Relaxed structures from a DFT study of the hcp Ru(0001) / 3.5 F atoms per nm² / hcp Ru(0001) junction

They can include metastable forms and reference structures, such as a clean host or a free molecule. Learned potentials proposed many of the starting structures, and made any amorphous part.

The stack (F2Ru89), relaxed in r2SCAN under constraints:
91
Lattice="8.1131 0 0 -4.0565 7.0261 0 0 0 33" pbc="T T F"
Ru 0 1.561 6.5
Ru 2.704 1.561 6.5
Ru 5.409 1.561 6.5
Ru -1.352 3.903 6.5
Ru 1.352 3.903 6.5
Ru 4.057 3.903 6.5
Ru -2.704 6.245 6.5
Ru 0 6.245 6.5
Ru 2.704 6.245 6.5
Ru 0 0 8.631
Ru 2.704 0 8.631
Ru 5.409 0 8.631
Ru -1.352 2.342 8.631
Ru 1.352 2.342 8.631
Ru 4.057 2.342 8.631
Ru -2.704 4.684 8.631
Ru 0 4.684 8.631
Ru 2.704 4.684 8.631
Ru 1.354 3.902 10.747
Ru -0.001 1.558 10.759
Ru 2.706 1.56 10.752
Ru 5.409 1.561 10.76
Ru -1.353 3.901 10.751
Ru 4.059 3.903 10.753
Ru -2.709 6.248 10.763
Ru 0.001 6.245 10.751
Ru 2.707 6.248 10.759
Ru 2.705 0.006 12.895
Ru 5.405 0.008 12.915
Ru 8.107 0.004 12.913
Ru 1.349 2.345 12.897
Ru 4.05 2.346 12.902
Ru 6.753 2.343 12.914
Ru 0.005 4.682 12.884
Ru 2.701 4.687 12.898
Ru 5.406 4.681 12.896
Ru -0.001 1.574 15.035
Ru 2.689 1.565 15.02
Ru 5.409 1.562 15.021
Ru -1.352 3.88 14.971
Ru 1.37 3.893 14.962
Ru 4.047 3.915 15.02
Ru 2.692 6.24 15.034
Ru -2.725 6.258 15.007
Ru 0.021 6.257 14.97
F -0.757 5.12 16.674
Ru 8.102 0.01 17.222
Ru 2.653 0.111 17.212
Ru 5.468 0.104 17.208
Ru 1.411 2.241 17.202
Ru 6.701 2.243 17.207
Ru 4.074 2.332 17.192
Ru 2.825 4.687 17.202
Ru 5.288 4.675 17.214
F 0.755 4.252 17.767
Ru 1.374 0.776 19.41
Ru 4.064 0.767 19.394
Ru 6.767 0.78 19.408
Ru 2.73 3.112 19.426
Ru 5.427 3.127 19.395
Ru 4.073 5.454 19.409
Ru -0.01 3.113 19.464
Ru -1.366 5.475 19.473
Ru 1.358 5.482 19.464
Ru 5.423 0.003 21.524
Ru -1.346 2.331 21.523
Ru 1.361 2.333 21.542
Ru 4.068 2.337 21.526
Ru -2.696 4.68 21.54
Ru 0.003 4.684 21.549
Ru 2.717 4.684 21.543
Ru -4.046 7.022 21.532
Ru -1.342 7.024 21.54
Ru 1.359 0.78 23.66
Ru 4.063 0.78 23.66
Ru 6.768 0.78 23.66
Ru 0.007 3.122 23.66
Ru 2.711 3.122 23.66
Ru 5.416 3.122 23.66
Ru -1.345 5.464 23.66
Ru 1.359 5.464 23.66
Ru 4.063 5.464 23.66
Ru 0.007 0 25.791
Ru 2.711 0 25.791
Ru 5.416 0 25.791
Ru -1.345 2.342 25.791
Ru 1.359 2.342 25.791
Ru 4.063 2.342 25.791
Ru -2.697 4.684 25.791
Ru 0.007 4.684 25.791
Ru 2.711 4.684 25.791

The stack (F2Ru89), relaxed in r2SCAN under constraints:
91
Lattice="8.1131 0 0 -4.0565 7.0261 0 0 0 33" pbc="T T F"
Ru 0 1.561 6.5
Ru 2.704 1.561 6.5
Ru 5.409 1.561 6.5
Ru -1.352 3.903 6.5
Ru 1.352 3.903 6.5
Ru 4.057 3.903 6.5
Ru -2.704 6.245 6.5
Ru 0 6.245 6.5
Ru 2.704 6.245 6.5
Ru 0 0 8.631
Ru 2.704 0 8.631
Ru 5.409 0 8.631
Ru -1.352 2.342 8.631
Ru 1.352 2.342 8.631
Ru 4.057 2.342 8.631
Ru -2.704 4.684 8.631
Ru 0 4.684 8.631
Ru 2.704 4.684 8.631
Ru 0.007 1.564 10.743
Ru 5.402 1.564 10.743
Ru 2.704 6.238 10.742
Ru 2.704 1.555 10.765
Ru -1.352 3.901 10.752
Ru 1.347 3.905 10.765
Ru 4.062 3.905 10.765
Ru -2.705 6.245 10.752
Ru 0.001 6.245 10.752
Ru 5.41 0 12.865
Ru 8.111 0.001 12.865
Ru 1.361 2.347 12.874
Ru 4.047 2.347 12.874
Ru 6.761 2.338 12.864
Ru -2.7 4.687 12.891
Ru -0.005 4.687 12.891
Ru 2.704 4.673 12.872
Ru -1.353 7.02 12.891
Ru 0.032 1.577 15.038
Ru 5.376 1.577 15.038
Ru -1.353 3.69 15.013
Ru 2.704 6.208 15.037
Ru -2.889 6.349 15.014
Ru 0.183 6.349 15.014
Ru 2.704 1.557 15.075
Ru 1.348 3.902 15.075
Ru 4.06 3.902 15.075
F -1.353 5.463 16.046
Ru 1.31 0.84 17.236
Ru 4.098 0.84 17.236
Ru 0.034 3.052 17.235
Ru 5.374 3.052 17.235
Ru 1.428 5.465 17.234
Ru 3.98 5.465 17.234
Ru 6.76 0.778 17.265
Ru 2.704 3.121 17.258
F -1.352 5.458 18.17
Ru 2.704 1.55 19.37
Ru 0.01 1.562 19.383
Ru 5.398 1.562 19.383
Ru -1.353 3.797 19.416
Ru 1.343 3.905 19.371
Ru 4.064 3.905 19.371
Ru 2.704 6.23 19.383
Ru -2.793 6.293 19.415
Ru 0.088 6.293 19.415
Ru 1.346 0.778 21.532
Ru 4.061 0.779 21.532
Ru 6.76 0.777 21.544
Ru 0 3.111 21.532
Ru 2.704 3.119 21.522
Ru 5.407 3.111 21.532
Ru -1.353 5.46 21.514
Ru 1.357 5.463 21.532
Ru 4.05 5.463 21.532
Ru -0.001 1.558 23.653
Ru 2.703 1.558 23.653
Ru 5.408 1.558 23.653
Ru -1.353 3.9 23.653
Ru 1.351 3.9 23.653
Ru 4.056 3.9 23.653
Ru -2.705 6.242 23.653
Ru -0.001 6.242 23.653
Ru 2.703 6.242 23.653
Ru 1.351 0.777 25.784
Ru 4.056 0.777 25.784
Ru 6.76 0.777 25.784
Ru -0.001 3.119 25.784
Ru 2.703 3.119 25.784
Ru 5.408 3.119 25.784
Ru -1.353 5.461 25.784
Ru 1.351 5.461 25.784
Ru 4.056 5.461 25.784

The stack (F2Ru89), relaxed in r2SCAN under constraints:
91
Lattice="8.1131 0 0 -4.0565 7.0261 0 0 0 33" pbc="T T F"
Ru 0 1.561 6.5
Ru 2.704 1.561 6.5
Ru 5.409 1.561 6.5
Ru -1.352 3.903 6.5
Ru 1.352 3.903 6.5
Ru 4.057 3.903 6.5
Ru -2.704 6.245 6.5
Ru 0 6.245 6.5
Ru 2.704 6.245 6.5
Ru 0 0 8.631
Ru 2.704 0 8.631
Ru 5.409 0 8.631
Ru -1.352 2.342 8.631
Ru 1.352 2.342 8.631
Ru 4.057 2.342 8.631
Ru -2.704 4.684 8.631
Ru 0 4.684 8.631
Ru 2.704 4.684 8.631
Ru 2.706 1.56 10.745
Ru 1.354 3.901 10.743
Ru -2.704 6.243 10.745
Ru -0.002 6.246 10.748
Ru 2.707 6.244 10.743
Ru -0.001 1.561 10.757
Ru 5.406 1.564 10.758
Ru -1.357 3.903 10.758
Ru 4.057 3.902 10.753
Ru -0.001 0.001 12.887
Ru 5.412 0.003 12.888
Ru -1.352 2.343 12.896
Ru 1.351 2.344 12.887
Ru 4.047 2.346 12.92
Ru 0 4.682 12.888
Ru 2.698 4.688 12.908
Ru 5.401 4.69 12.919
Ru -1.35 7.025 12.904
Ru -0.008 1.566 15.037
Ru 2.729 1.571 15.004
Ru 5.4 1.574 15.031
Ru -1.368 3.903 15.03
Ru 1.345 3.898 15.021
Ru 4.042 3.911 15.031
Ru -2.701 6.219 15.005
Ru 0.017 6.235 14.969
Ru 2.705 6.253 15.02
F 1.939 0.446 16.861
Ru 5.49 0.055 17.104
Ru -0.006 4.592 17.104
Ru 1.347 2.445 17.187
Ru 4.088 2.417 17.18
Ru 6.736 2.359 17.172
Ru 5.362 4.625 17.179
Ru 2.678 4.702 17.168
Ru 3.968 6.983 17.187
F -0.472 6.522 17.691
Ru -0.01 1.569 19.346
Ru 5.368 1.593 19.363
Ru -1.397 3.925 19.362
Ru 1.309 3.93 19.376
Ru 4.02 3.928 19.373
Ru 2.665 6.272 19.377
Ru 2.673 1.665 19.461
Ru -2.806 6.225 19.462
Ru -0.057 6.282 19.644
Ru 1.312 0.805 21.569
Ru 4.03 0.824 21.591
Ru 6.735 0.811 21.565
Ru -0.039 3.132 21.565
Ru 2.666 3.143 21.562
Ru 5.385 3.137 21.569
Ru -1.402 5.467 21.59
Ru 1.34 5.473 21.585
Ru 4.02 5.488 21.561
Ru -0.034 1.584 23.68
Ru 2.671 1.584 23.68
Ru 5.375 1.584 23.68
Ru -1.386 3.926 23.68
Ru 1.319 3.926 23.68
Ru 4.023 3.926 23.68
Ru -2.738 6.268 23.68
Ru -0.034 6.268 23.68
Ru 2.671 6.268 23.68
Ru 1.319 0.803 25.811
Ru 4.023 0.803 25.811
Ru 6.727 0.803 25.811
Ru -0.034 3.146 25.811
Ru 2.671 3.146 25.811
Ru 5.375 3.146 25.811
Ru -1.386 5.488 25.811
Ru 1.319 5.488 25.811
Ru 4.023 5.488 25.811

The stack (F2Ru87), relaxed in r2SCAN under constraints:
89
Lattice="8.1131 0 0 -4.0565 7.0261 0 0 0 33" pbc="T T F"
Ru 0 1.561 6.5
Ru 2.704 1.561 6.5
Ru 5.409 1.561 6.5
Ru -1.352 3.903 6.5
Ru 1.352 3.903 6.5
Ru 4.057 3.903 6.5
Ru -2.704 6.245 6.5
Ru 0 6.245 6.5
Ru 2.704 6.245 6.5
Ru 0 0 8.631
Ru 2.704 0 8.631
Ru 5.409 0 8.631
Ru -1.352 2.342 8.631
Ru 1.352 2.342 8.631
Ru 4.057 2.342 8.631
Ru -2.704 4.684 8.631
Ru 0 4.684 8.631
Ru 2.704 4.684 8.631
Ru 2.706 1.555 10.748
Ru 5.402 1.564 10.749
Ru 4.061 3.902 10.747
Ru 0.002 1.559 10.751
Ru -1.35 3.911 10.758
Ru 1.35 3.904 10.772
Ru -2.699 6.241 10.758
Ru -0.008 6.237 10.757
Ru 2.706 6.241 10.751
Ru 1.388 2.349 12.828
Ru 4.088 2.323 12.818
Ru 2.716 4.648 12.83
Ru 2.715 0.024 12.891
Ru -1.356 2.36 12.866
Ru 0.029 4.667 12.904
Ru 5.392 4.662 12.889
Ru -4.034 7.013 12.865
Ru 1.333 7.019 12.866
Ru -0.119 1.522 15.003
Ru 5.434 1.547 14.995
F 1.823 2.31 14.972
Ru -1.363 3.917 14.996
F 2.97 4.291 14.972
Ru -2.705 6.245 14.997
Ru -0.017 6.249 14.995
Ru 2.679 6.366 15.001
Ru 2.715 0.032 17.091
Ru 5.388 0 17.119
Ru -1.36 2.365 17.119
Ru 1.383 2.353 17.139
Ru 0.033 4.668 17.075
Ru 2.713 4.655 17.14
Ru 5.388 4.664 17.093
Ru -4.033 7.016 17.122
Ru 4.082 2.331 17.156
Ru 0.011 1.566 19.223
Ru 2.708 1.558 19.228
Ru 5.398 1.57 19.222
Ru -1.348 3.917 19.214
Ru 1.353 3.905 19.197
Ru 4.062 3.905 19.228
Ru -2.696 6.242 19.214
Ru -0.008 6.239 19.214
Ru 2.708 6.235 19.223
Ru 0.003 0.002 21.355
Ru 2.709 0.002 21.373
Ru -1.344 2.343 21.354
Ru 1.355 2.346 21.367
Ru 4.063 2.342 21.369
Ru -2.701 4.684 21.373
Ru 0.008 4.684 21.37
Ru 2.706 4.684 21.368
Ru 1.358 7.024 21.355
Ru 0.005 1.561 23.488
Ru 2.71 1.561 23.488
Ru 5.414 1.561 23.488
Ru -1.347 3.903 23.488
Ru 1.357 3.903 23.488
Ru 4.062 3.903 23.488
Ru -2.699 6.245 23.488
Ru 0.005 6.245 23.488
Ru 2.71 6.245 23.488
Ru 0.005 0 25.619
Ru 2.71 0 25.619
Ru 5.414 0 25.619
Ru -1.347 2.342 25.619
Ru 1.357 2.342 25.619
Ru 4.062 2.342 25.619
Ru -2.699 4.684 25.619
Ru 0.005 4.684 25.619
Ru 2.71 4.684 25.619

One of the parted halves (F2Ru44), relaxed in r2SCAN with the first 18 atoms held:
46
Lattice="8.1131 0 0 -4.0565 7.0261 0 0 0 33" pbc="T T F"
Ru -0.001 1.564 23.623
Ru 2.704 1.564 23.623
Ru 5.408 1.564 23.623
Ru -1.353 3.906 23.623
Ru 1.352 3.906 23.623
Ru 4.056 3.906 23.623
Ru -2.705 6.248 23.623
Ru -0.001 6.248 23.623
Ru 2.704 6.248 23.623
Ru -0.001 0.003 25.754
Ru 2.704 0.003 25.754
Ru 5.408 0.003 25.754
Ru -1.353 2.345 25.754
Ru 1.352 2.345 25.754
Ru 4.056 2.345 25.754
Ru -2.705 4.687 25.754
Ru -0.001 4.687 25.754
Ru 2.704 4.687 25.754
F 1.249 3.832 15.941
F 2.72 6.371 15.937
Ru 2.707 0.004 17.302
Ru 0.077 0.069 17.265
Ru 5.337 0.071 17.261
Ru 1.333 2.243 17.265
Ru 4.106 2.285 17.326
Ru 6.735 2.36 17.345
Ru -2.63 4.676 17.326
Ru -0.101 4.718 17.258
Ru 0.02 1.554 19.343
Ru 5.4 1.554 19.346
Ru -1.347 3.918 19.345
Ru 4.025 3.923 19.345
Ru 0.01 6.241 19.327
Ru 2.695 1.579 19.351
Ru 1.364 3.919 19.39
Ru -2.722 6.249 19.352
Ru 2.7 6.226 19.385
Ru 2.708 0.001 21.477
Ru 5.413 0.007 21.503
Ru 8.106 0.006 21.495
Ru -1.352 2.346 21.51
Ru 4.063 2.349 21.5
Ru 1.347 2.351 21.497
Ru -0.001 4.685 21.505
Ru 2.708 4.686 21.473
Ru 5.409 4.681 21.501

One of the parted halves (FRu45), relaxed in r2SCAN with the first 18 atoms held:
46
Lattice="8.1131 0 0 -4.0565 7.0261 0 0 0 33" pbc="T T F"
Ru 0 1.561 6.5
Ru 2.704 1.561 6.5
Ru 5.409 1.561 6.5
Ru -1.352 3.903 6.5
Ru 1.352 3.903 6.5
Ru 4.057 3.903 6.5
Ru -2.704 6.245 6.5
Ru 0 6.245 6.5
Ru 2.704 6.245 6.5
Ru 0 0 8.631
Ru 2.704 0 8.631
Ru 5.409 0 8.631
Ru -1.352 2.342 8.631
Ru 1.352 2.342 8.631
Ru 4.057 2.342 8.631
Ru -2.704 4.684 8.631
Ru 0 4.684 8.631
Ru 2.704 4.684 8.631
Ru 0 1.556 10.765
Ru 2.704 1.56 10.761
Ru 5.409 1.559 10.761
Ru -1.356 3.903 10.763
Ru 1.355 3.903 10.763
Ru 4.056 3.903 10.756
Ru -2.706 6.242 10.757
Ru 0 6.243 10.761
Ru 2.705 6.242 10.757
Ru 1.354 2.339 12.9
Ru 4.056 2.345 12.908
Ru 6.758 2.339 12.9
Ru -0.001 4.686 12.9
Ru 2.707 4.686 12.928
Ru 5.405 4.687 12.927
Ru -1.355 7.025 12.907
Ru 1.355 7.024 12.907
Ru 4.057 7.021 12.926
Ru 2.73 1.547 14.953
Ru 5.382 1.546 14.953
Ru -0.001 1.563 14.968
Ru -1.348 3.9 14.967
Ru 1.349 3.901 14.965
Ru 4.056 3.896 14.959
Ru -2.697 6.247 14.958
Ru 2.697 6.247 14.959
Ru 0 6.271 14.953
F -0.011 3.115 16.599

One of the parted halves (FRu44), relaxed in r2SCAN with the first 18 atoms held:
45
Lattice="8.1131 0 0 -4.0565 7.0261 0 0 0 33" pbc="T T F"
Ru -0.001 1.564 23.623
Ru 2.704 1.564 23.623
Ru 5.408 1.564 23.623
Ru -1.353 3.906 23.623
Ru 1.352 3.906 23.623
Ru 4.056 3.906 23.623
Ru -2.705 6.248 23.623
Ru -0.001 6.248 23.623
Ru 2.704 6.248 23.623
Ru -0.001 0.003 25.754
Ru 2.704 0.003 25.754
Ru 5.408 0.003 25.754
Ru -1.353 2.345 25.754
Ru 1.352 2.345 25.754
Ru 4.056 2.345 25.754
Ru -2.705 4.687 25.754
Ru -0.001 4.687 25.754
Ru 2.704 4.687 25.754
F 2.705 6.364 15.932
Ru 2.704 0.004 17.296
Ru 0.076 0.069 17.26
Ru 5.333 0.069 17.26
Ru 1.312 2.298 17.327
Ru 4.096 2.298 17.326
Ru -1.352 2.377 17.333
Ru -2.63 4.674 17.32
Ru -0.074 4.674 17.32
Ru 0.01 1.553 19.348
Ru 5.399 1.553 19.348
Ru 1.382 3.927 19.344
Ru 4.026 3.927 19.344
Ru -2.716 6.252 19.342
Ru 0.012 6.253 19.342
Ru 2.704 1.577 19.366
Ru -1.352 3.905 19.353
Ru 2.704 6.232 19.387
Ru 2.704 -0.001 21.485
Ru 5.413 0.004 21.501
Ru 8.108 0.004 21.501
Ru -1.352 2.347 21.497
Ru 1.348 2.354 21.498
Ru 4.06 2.354 21.498
Ru 0.002 4.685 21.503
Ru 2.704 4.687 21.477
Ru 5.406 4.685 21.503

One of the parted halves (F2Ru44), relaxed in r2SCAN with the first 18 atoms held:
46
Lattice="8.1131 0 0 -4.0565 7.0261 0 0 0 33" pbc="T T F"
Ru -0.001 1.564 23.623
Ru 2.704 1.564 23.623
Ru 5.408 1.564 23.623
Ru -1.353 3.906 23.623
Ru 1.352 3.906 23.623
Ru 4.056 3.906 23.623
Ru -2.705 6.248 23.623
Ru -0.001 6.248 23.623
Ru 2.704 6.248 23.623
Ru -0.001 0.003 25.754
Ru 2.704 0.003 25.754
Ru 5.408 0.003 25.754
Ru -1.353 2.345 25.754
Ru 1.352 2.345 25.754
Ru 4.056 2.345 25.754
Ru -2.705 4.687 25.754
Ru -0.001 4.687 25.754
Ru 2.704 4.687 25.754
F 4.16 3.83 15.938
F 2.689 6.373 15.938
Ru 2.702 0.002 17.302
Ru 0.073 0.072 17.26
Ru 5.329 0.071 17.264
Ru 4.074 2.245 17.265
Ru 1.303 2.285 17.326
Ru -1.326 2.36 17.345
Ru -2.606 4.717 17.258
Ru -0.077 4.675 17.325
Ru 0.008 1.553 19.345
Ru 5.389 1.553 19.343
Ru -1.357 3.918 19.345
Ru 1.382 3.922 19.345
Ru -2.715 6.242 19.327
Ru 2.713 1.578 19.352
Ru 4.042 3.919 19.389
Ru 0.018 6.248 19.351
Ru 2.709 6.227 19.386
Ru 2.7 0.001 21.477
Ru 5.415 0.006 21.495
Ru 8.108 0.007 21.503
Ru -1.353 2.346 21.509
Ru 1.344 2.349 21.501
Ru 4.06 2.351 21.497
Ru -2.705 4.685 21.504
Ru -0.002 4.681 21.501
Ru 2.699 4.687 21.472

One of the parted halves (Ru54), relaxed in r2SCAN with the first 18 atoms held:
54
Lattice="8.1131 0 0 -4.0565 7.0261 0 0 0 33" pbc="T T F"
Ru 0 1.561 6.5
Ru 2.704 1.561 6.5
Ru 5.409 1.561 6.5
Ru -1.352 3.903 6.5
Ru 1.352 3.903 6.5
Ru 4.057 3.903 6.5
Ru -2.704 6.245 6.5
Ru 0 6.245 6.5
Ru 2.704 6.245 6.5
Ru 0 0 8.631
Ru 2.704 0 8.631
Ru 5.409 0 8.631
Ru -1.352 2.342 8.631
Ru 1.352 2.342 8.631
Ru 4.057 2.342 8.631
Ru -2.704 4.684 8.631
Ru 0 4.684 8.631
Ru 2.704 4.684 8.631
Ru 0 1.562 10.748
Ru 2.704 1.562 10.748
Ru 5.409 1.562 10.748
Ru -1.352 3.904 10.748
Ru 1.352 3.904 10.748
Ru 4.056 3.904 10.748
Ru -2.705 6.246 10.748
Ru 0 6.246 10.748
Ru 2.704 6.246 10.748
Ru 1.352 2.34 12.902
Ru 4.056 2.34 12.902
Ru 6.761 2.34 12.902
Ru 0 4.682 12.902
Ru 2.704 4.682 12.902
Ru 5.409 4.682 12.902
Ru -1.352 7.024 12.902
Ru 1.352 7.024 12.902
Ru 4.056 7.024 12.902
Ru 0 1.56 15.038
Ru 2.704 1.56 15.038
Ru 5.408 1.56 15.038
Ru -1.352 3.902 15.038
Ru 1.352 3.902 15.038
Ru 4.056 3.902 15.038
Ru -2.705 6.244 15.038
Ru 0 6.244 15.038
Ru 2.704 6.244 15.038
Ru 1.352 2.34 17.08
Ru 4.056 2.341 17.079
Ru 6.761 2.341 17.08
Ru 0 4.683 17.079
Ru 2.704 4.683 17.079
Ru 5.408 4.683 17.08
Ru -1.353 7.025 17.079
Ru 1.352 7.025 17.08
Ru 4.056 7.025 17.08

One of the parted halves (F2Ru35), relaxed in r2SCAN with the first 18 atoms held:
37
Lattice="8.1131 0 0 -4.0565 7.0261 0 0 0 33" pbc="T T F"
Ru -0.001 1.564 23.623
Ru 2.704 1.564 23.623
Ru 5.408 1.564 23.623
Ru -1.353 3.906 23.623
Ru 1.352 3.906 23.623
Ru 4.056 3.906 23.623
Ru -2.705 6.248 23.623
Ru -0.001 6.248 23.623
Ru 2.704 6.248 23.623
Ru -0.001 0.003 25.754
Ru 2.704 0.003 25.754
Ru 5.408 0.003 25.754
Ru -1.353 2.345 25.754
Ru 1.352 2.345 25.754
Ru 4.056 2.345 25.754
Ru -2.705 4.687 25.754
Ru -0.001 4.687 25.754
Ru 2.704 4.687 25.754
F -2.599 4.734 18.081
F 2.588 4.732 18.077
Ru -1.259 3.873 19.41
Ru 1.256 3.873 19.408
Ru -2.68 6.338 19.402
Ru 2.678 6.338 19.403
Ru 2.674 1.494 19.47
Ru 5.437 1.495 19.47
Ru 0 1.561 19.453
Ru 0 6.282 19.484
Ru 2.697 0.004 21.497
Ru 5.415 0.004 21.497
Ru -1.36 2.358 21.501
Ru 1.358 2.358 21.501
Ru 4.056 2.396 21.482
Ru 0 4.671 21.488
Ru 2.729 4.683 21.527
Ru 5.382 4.683 21.527
Ru 4.056 7.021 21.477

One of the parted halves (F2Ru53), relaxed in r2SCAN with the first 18 atoms held:
55
Lattice="8.1131 0 0 -4.0565 7.0261 0 0 0 33" pbc="T T F"
Ru 0 1.561 6.5
Ru 2.704 1.561 6.5
Ru 5.409 1.561 6.5
Ru -1.352 3.903 6.5
Ru 1.352 3.903 6.5
Ru 4.057 3.903 6.5
Ru -2.704 6.245 6.5
Ru 0 6.245 6.5
Ru 2.704 6.245 6.5
Ru 0 0 8.631
Ru 2.704 0 8.631
Ru 5.409 0 8.631
Ru -1.352 2.342 8.631
Ru 1.352 2.342 8.631
Ru 4.057 2.342 8.631
Ru -2.704 4.684 8.631
Ru 0 4.684 8.631
Ru 2.704 4.684 8.631
Ru 0.004 1.558 10.742
Ru 5.405 1.558 10.742
Ru -1.352 3.908 10.743
Ru 1.356 3.908 10.744
Ru 4.053 3.908 10.744
Ru 2.704 6.24 10.744
Ru 2.704 1.557 10.761
Ru -2.706 6.245 10.762
Ru 0.001 6.245 10.762
Ru 1.351 2.349 12.891
Ru 4.057 2.349 12.891
Ru 6.761 2.329 12.865
Ru 0.002 4.676 12.895
Ru 2.704 4.678 12.925
Ru 5.407 4.676 12.895
Ru -1.352 7.024 12.914
Ru 1.36 7.021 12.902
Ru 4.049 7.021 12.902
Ru -0.004 1.558 15.015
Ru 2.705 1.576 15.024
Ru 5.413 1.558 15.015
Ru -1.352 3.89 15.014
Ru 1.361 3.914 15.047
Ru 4.048 3.914 15.047
Ru -2.714 6.232 15.033
Ru 0.01 6.232 15.032
Ru 2.705 6.221 15.042
Ru 1.299 2.259 17.045
Ru 4.109 2.259 17.045
Ru 6.761 2.316 17.028
Ru 0.061 0.053 17.114
Ru 2.704 0.05 17.066
Ru 5.347 0.053 17.113
Ru -2.608 4.677 17.112
Ru -0.096 4.678 17.111
F 1.293 5.485 18.463
F 4.111 5.481 18.459

One of the parted halves (Ru36), relaxed in r2SCAN with the first 18 atoms held:
36
Lattice="8.1131 0 0 -4.0565 7.0261 0 0 0 33" pbc="T T F"
Ru -0.001 1.564 23.623
Ru 2.704 1.564 23.623
Ru 5.408 1.564 23.623
Ru -1.353 3.906 23.623
Ru 1.352 3.906 23.623
Ru 4.056 3.906 23.623
Ru -2.705 6.248 23.623
Ru -0.001 6.248 23.623
Ru 2.704 6.248 23.623
Ru -0.001 0.003 25.754
Ru 2.704 0.003 25.754
Ru 5.408 0.003 25.754
Ru -1.353 2.345 25.754
Ru 1.352 2.345 25.754
Ru 4.056 2.345 25.754
Ru -2.705 4.687 25.754
Ru -0.001 4.687 25.754
Ru 2.704 4.687 25.754
Ru -0.001 1.567 19.442
Ru 2.704 1.567 19.44
Ru 5.408 1.568 19.442
Ru -1.352 3.909 19.441
Ru 1.353 3.909 19.442
Ru 4.056 3.91 19.441
Ru -2.705 6.25 19.442
Ru -0.001 6.252 19.442
Ru 2.703 6.251 19.441
Ru -0.001 0.006 21.491
Ru 2.704 0.007 21.491
Ru 5.408 0.007 21.492
Ru -1.352 2.349 21.491
Ru 1.352 2.349 21.491
Ru 4.056 2.349 21.492
Ru -2.705 4.691 21.491
Ru 0 4.69 21.49
Ru 2.704 4.691 21.491
